Relaxed structures from a DFT study of the etch step CF4(g) → CF3 (on 1 Ga and 1 N) + F (on 1 Ga) (CF4 breaking its C-F bond) on bare GaN(10-10)

They can include metastable forms, forms that only their symmetry keeps from distorting, and reference structures, such as a clean host or a free molecule. Many lattices were held, and may come from another functional. Learned potentials proposed many of the starting structures, and made any amorphous part.

A slab (1 C, 4 F, 48 Ga and 48 N atoms), relaxed in r2SCAN+rVV10 with the first 48 atoms held:
101
Lattice="10.8451 0 0 -4.9375 9.0948 0 0 0 27.5" pbc="T T F"
N 8.517 0.959 6
N 0.464 2.475 6
N 3.256 3.991 6
N 6.048 5.507 6
N -2.005 7.022 6
N 0.787 8.538 6
Ga 1.319 0.9 6.248
Ga 4.111 2.416 6.248
Ga 6.903 3.932 6.249
Ga -1.15 5.448 6.248
Ga 1.642 6.963 6.248
Ga 4.434 8.479 6.248
Ga 6.825 0.746 6.797
Ga -1.228 2.262 6.797
Ga 1.564 3.777 6.797
Ga 4.356 5.293 6.797
Ga -3.697 6.809 6.797
Ga -0.904 8.325 6.797
N 3.105 0.939 6.881
N 5.897 2.455 6.882
N -2.155 3.97 6.882
N 0.637 5.486 6.881
N 3.429 7.002 6.881
N -4.624 8.518 6.881
N 7.118 0.207 8.729
N -0.935 1.723 8.729
N 1.857 3.238 8.729
N 4.649 4.754 8.729
N -3.404 6.27 8.729
N -0.612 7.786 8.729
Ga -0.011 0.02 8.779
Ga 2.781 1.536 8.779
Ga 5.574 3.052 8.779
Ga -2.48 4.567 8.779
Ga 0.313 6.083 8.779
Ga 3.105 7.599 8.779
N 1.699 0.199 9.649
Ga 8.215 1.515 9.622
N 4.491 1.715 9.649
Ga 0.163 3.03 9.622
N 7.283 3.232 9.65
Ga 2.955 4.546 9.622
N -0.77 4.747 9.649
Ga 5.747 6.062 9.622
N 2.023 6.262 9.649
Ga -2.306 7.577 9.622
N 4.815 7.778 9.649
Ga 0.486 9.093 9.622
Ga 1.398 0.756 11.513
N 8.518 0.957 11.482
Ga 4.188 2.273 11.512
N 0.466 2.473 11.483
Ga 6.981 3.788 11.514
N 3.257 3.99 11.482
Ga -1.071 5.303 11.513
N 6.049 5.504 11.482
Ga 1.719 6.822 11.512
N -2.003 7.02 11.482
Ga 4.513 8.334 11.513
N 0.789 8.537 11.481
Ga 6.807 0.779 12.353
N 3.092 0.966 12.409
Ga -1.245 2.293 12.355
N 5.882 2.481 12.411
Ga 1.547 3.811 12.354
N -2.17 3.996 12.41
Ga 4.339 5.326 12.354
N 0.623 5.514 12.41
Ga -3.713 6.84 12.355
N 3.413 7.028 12.411
Ga -0.921 8.357 12.354
N -4.638 8.543 12.409
N -0.922 1.698 14.25
N -3.39 6.247 14.248
N -0.598 7.761 14.247
N 7.132 0.183 14.251
Ga 2.795 1.502 14.344
Ga 5.588 3.019 14.346
N 1.871 3.215 14.251
Ga -2.464 4.539 14.342
N 4.663 4.73 14.252
Ga 0.33 6.053 14.346
Ga 3.122 7.568 14.345
Ga -4.927 9.087 14.34
Ga 5.343 0.144 14.887
Ga 8.136 1.664 14.886
Ga 0.083 3.178 14.886
Ga 2.876 4.693 14.89
Ga 5.668 6.212 14.885
Ga -2.383 7.723 14.892
N 1.695 0.207 15.158
N 4.486 1.719 15.156
N 7.279 3.239 15.154
N -0.773 4.752 15.152
N 2.02 6.269 15.157
N 4.813 7.788 15.153
F -1.991 7.047 17.253
F -3.808 7.887 18.096
F -1.951 8.996 18.211
C -2.505 7.805 18.254
F -2.221 7.211 19.398

A slab (1 C, 4 F, 48 Ga and 48 N atoms), relaxed in r2SCAN+rVV10 with the first 48 atoms held:
101
Lattice="10.8451 0 0 -4.9375 9.0948 0 0 0 27.5" pbc="T T F"
N 8.517 0.959 6
N 0.464 2.475 6
N 3.256 3.991 6
N 6.048 5.507 6
N -2.005 7.022 6
N 0.787 8.538 6
Ga 1.319 0.9 6.248
Ga 4.111 2.416 6.248
Ga 6.903 3.932 6.249
Ga -1.15 5.448 6.248
Ga 1.642 6.963 6.248
Ga 4.434 8.479 6.248
Ga 6.825 0.746 6.797
Ga -1.228 2.262 6.797
Ga 1.564 3.777 6.797
Ga 4.356 5.293 6.797
Ga -3.697 6.809 6.797
Ga -0.904 8.325 6.797
N 3.105 0.939 6.881
N 5.897 2.455 6.882
N -2.155 3.97 6.882
N 0.637 5.486 6.881
N 3.429 7.002 6.881
N -4.624 8.518 6.881
N 7.118 0.207 8.729
N -0.935 1.723 8.729
N 1.857 3.238 8.729
N 4.649 4.754 8.729
N -3.404 6.27 8.729
N -0.612 7.786 8.729
Ga -0.011 0.02 8.779
Ga 2.781 1.536 8.779
Ga 5.574 3.052 8.779
Ga -2.48 4.567 8.779
Ga 0.313 6.083 8.779
Ga 3.105 7.599 8.779
N 1.699 0.199 9.649
Ga 8.215 1.515 9.622
N 4.491 1.715 9.649
Ga 0.163 3.03 9.622
N 7.283 3.232 9.65
Ga 2.955 4.546 9.622
N -0.77 4.747 9.649
Ga 5.747 6.062 9.622
N 2.023 6.262 9.649
Ga -2.306 7.577 9.622
N 4.815 7.778 9.649
Ga 0.486 9.093 9.622
Ga 1.39 0.769 11.495
N 8.521 0.955 11.481
Ga 4.187 2.272 11.508
N 0.463 2.479 11.48
Ga 6.976 3.793 11.511
N 3.256 3.987 11.481
Ga -1.072 5.303 11.512
N 6.052 5.515 11.486
Ga 1.717 6.827 11.51
N -2.004 7.019 11.475
Ga 4.514 8.333 11.51
N 0.777 8.54 11.486
Ga 6.806 0.776 12.354
N 3.075 0.946 12.417
Ga -1.25 2.303 12.357
N 5.878 2.478 12.403
Ga 1.54 3.823 12.356
N 8.668 4.001 12.404
Ga 4.341 5.325 12.355
N 0.621 5.524 12.405
Ga -3.689 6.833 12.382
N 3.417 7.03 12.405
Ga -0.929 8.329 12.382
N -4.614 8.548 12.418
N 9.923 1.687 14.227
N 1.875 3.21 14.227
N 7.134 0.178 14.251
Ga 2.852 1.552 14.268
Ga 5.596 3.019 14.339
Ga -2.457 4.546 14.346
N 4.663 4.724 14.252
N -3.384 6.278 14.255
Ga 3.116 7.56 14.341
N -0.63 7.772 14.256
Ga 5.844 9.058 14.271
Ga 0.317 6.049 14.35
Ga 5.348 0.123 14.895
Ga 8.139 1.662 14.885
Ga 2.872 4.688 14.889
Ga 5.684 6.188 14.899
Ga 0.102 3.137 14.951
N 4.495 1.709 15.137
N 7.283 3.237 15.134
N -0.76 4.724 15.124
N 2.017 6.263 15.138
N 4.815 7.767 15.138
N 1.675 0.242 15.245
Ga -2.288 7.545 15.199
C 1.466 0.63 16.558
F 0.759 1.939 16.625
F -2.089 7.173 16.915
F 2.557 0.877 17.269
F -4.277 8.948 17.269

A slab (1 C, 4 F, 48 Ga and 48 N atoms), relaxed in r2SCAN+rVV10 with the first 48 atoms held:
101
Lattice="10.8451 0 0 -4.9375 9.0948 0 0 0 27.5" pbc="T T F"
N 8.517 0.959 6
N 0.464 2.475 6
N 3.256 3.991 6
N 6.048 5.507 6
N -2.005 7.022 6
N 0.787 8.538 6
Ga 1.319 0.9 6.248
Ga 4.111 2.416 6.248
Ga 6.903 3.932 6.249
Ga -1.15 5.448 6.248
Ga 1.642 6.963 6.248
Ga 4.434 8.479 6.248
Ga 6.825 0.746 6.797
Ga -1.228 2.262 6.797
Ga 1.564 3.777 6.797
Ga 4.356 5.293 6.797
Ga -3.697 6.809 6.797
Ga -0.904 8.325 6.797
N 3.105 0.939 6.881
N 5.897 2.455 6.882
N -2.155 3.97 6.882
N 0.637 5.486 6.881
N 3.429 7.002 6.881
N -4.624 8.518 6.881
N 7.118 0.207 8.729
N -0.935 1.723 8.729
N 1.857 3.238 8.729
N 4.649 4.754 8.729
N -3.404 6.27 8.729
N -0.612 7.786 8.729
Ga -0.011 0.02 8.779
Ga 2.781 1.536 8.779
Ga 5.574 3.052 8.779
Ga -2.48 4.567 8.779
Ga 0.313 6.083 8.779
Ga 3.105 7.599 8.779
N 1.699 0.199 9.649
Ga 8.215 1.515 9.622
N 4.491 1.715 9.649
Ga 0.163 3.03 9.622
N 7.283 3.232 9.65
Ga 2.955 4.546 9.622
N -0.77 4.747 9.649
Ga 5.747 6.062 9.622
N 2.023 6.262 9.649
Ga -2.306 7.577 9.622
N 4.815 7.778 9.649
Ga 0.486 9.093 9.622
Ga 1.398 0.756 11.513
N 8.518 0.956 11.482
Ga 4.188 2.274 11.511
N 0.466 2.473 11.482
Ga 6.98 3.787 11.513
N 3.257 3.99 11.483
Ga -1.071 5.305 11.512
N 6.05 5.504 11.482
Ga 1.719 6.822 11.511
N -2.002 7.021 11.481
Ga 4.513 8.334 11.513
N 0.789 8.537 11.481
Ga 6.808 0.779 12.354
N 3.092 0.967 12.409
Ga -1.245 2.293 12.353
N 5.882 2.481 12.41
Ga 1.547 3.811 12.353
N -2.169 3.996 12.408
Ga 4.34 5.326 12.355
N 0.623 5.513 12.411
Ga -3.712 6.84 12.356
N 3.413 7.028 12.411
Ga -0.921 8.358 12.353
N -4.638 8.543 12.408
N -0.922 1.699 14.248
N -3.387 6.249 14.248
N -0.598 7.762 14.244
N 7.132 0.181 14.251
Ga 2.797 1.504 14.344
Ga 5.589 3.02 14.346
N 1.871 3.215 14.251
Ga -2.465 4.539 14.336
N 4.664 4.731 14.253
Ga 0.328 6.054 14.343
Ga 3.122 7.567 14.346
Ga -4.929 9.086 14.339
Ga 5.344 0.144 14.888
Ga 8.136 1.662 14.885
Ga 0.082 3.178 14.885
Ga 2.875 4.693 14.89
Ga 5.672 6.212 14.888
Ga -2.383 7.728 14.893
N 1.693 0.209 15.157
N 4.487 1.72 15.155
N 7.281 3.238 15.151
N -0.775 4.753 15.156
N 2.018 6.269 15.158
N 4.813 7.787 15.153
F -1.522 7.068 17.242
F 7.717 5.626 17.466
C -2.093 6.179 18.079
F -1.213 5.265 18.41
F -2.506 6.826 19.153

A slab (1 C, 4 F, 48 Ga and 48 N atoms), relaxed in r2SCAN+rVV10 with the first 48 atoms held:
101
Lattice="10.8451 0 0 -4.9375 9.0948 0 0 0 27.5" pbc="T T F"
N 8.517 0.959 6
N 0.464 2.475 6
N 3.256 3.991 6
N 6.048 5.507 6
N -2.005 7.022 6
N 0.787 8.538 6
Ga 1.319 0.9 6.248
Ga 4.111 2.416 6.248
Ga 6.903 3.932 6.249
Ga -1.15 5.448 6.248
Ga 1.642 6.963 6.248
Ga 4.434 8.479 6.248
Ga 6.825 0.746 6.797
Ga -1.228 2.262 6.797
Ga 1.564 3.777 6.797
Ga 4.356 5.293 6.797
Ga -3.697 6.809 6.797
Ga -0.904 8.325 6.797
N 3.105 0.939 6.881
N 5.897 2.455 6.882
N -2.155 3.97 6.882
N 0.637 5.486 6.881
N 3.429 7.002 6.881
N -4.624 8.518 6.881
N 7.118 0.207 8.729
N -0.935 1.723 8.729
N 1.857 3.238 8.729
N 4.649 4.754 8.729
N -3.404 6.27 8.729
N -0.612 7.786 8.729
Ga -0.011 0.02 8.779
Ga 2.781 1.536 8.779
Ga 5.574 3.052 8.779
Ga -2.48 4.567 8.779
Ga 0.313 6.083 8.779
Ga 3.105 7.599 8.779
N 1.699 0.199 9.649
Ga 8.215 1.515 9.622
N 4.491 1.715 9.649
Ga 0.163 3.03 9.622
N 7.283 3.232 9.65
Ga 2.955 4.546 9.622
N -0.77 4.747 9.649
Ga 5.747 6.062 9.622
N 2.023 6.262 9.649
Ga -2.306 7.577 9.622
N 4.815 7.778 9.649
Ga 0.486 9.093 9.622
Ga 1.398 0.755 11.513
N 8.518 0.956 11.482
Ga 4.188 2.274 11.511
N 0.466 2.472 11.482
Ga 6.98 3.788 11.512
N 3.258 3.99 11.482
Ga -1.071 5.305 11.512
N 6.05 5.504 11.482
Ga 1.72 6.822 11.51
N -2.003 7.021 11.482
Ga 4.513 8.334 11.513
N 0.788 8.537 11.482
Ga 6.807 0.779 12.354
N 3.092 0.966 12.409
Ga -1.245 2.292 12.353
N 5.882 2.481 12.411
Ga 1.548 3.811 12.352
N -2.169 3.996 12.406
Ga 4.34 5.327 12.354
N 0.624 5.514 12.408
Ga -3.712 6.84 12.356
N 3.413 7.028 12.411
Ga -0.922 8.358 12.356
N -4.638 8.543 12.408
N -0.922 1.698 14.248
N 1.872 3.214 14.25
N -3.389 6.247 14.249
N -0.598 7.761 14.25
N 7.131 0.182 14.251
Ga 2.797 1.503 14.344
Ga 5.589 3.021 14.346
Ga -2.465 4.538 14.335
N 4.663 4.73 14.252
Ga 0.332 6.053 14.34
Ga 3.121 7.567 14.346
Ga -4.928 9.086 14.339
Ga 5.343 0.144 14.889
Ga 8.135 1.663 14.884
Ga 0.083 3.177 14.882
Ga 2.876 4.692 14.889
Ga 5.669 6.212 14.886
Ga -2.384 7.724 14.898
N -0.773 4.752 15.143
N 1.695 0.208 15.154
N 4.488 1.721 15.154
N 7.281 3.24 15.153
N 2.019 6.268 15.158
N 4.813 7.787 15.151
F -1.975 6.975 17.316
F -2.134 4.896 17.928
F -0.208 5.894 17.97
C -1.501 6.025 18.157
F -1.739 6.431 19.393
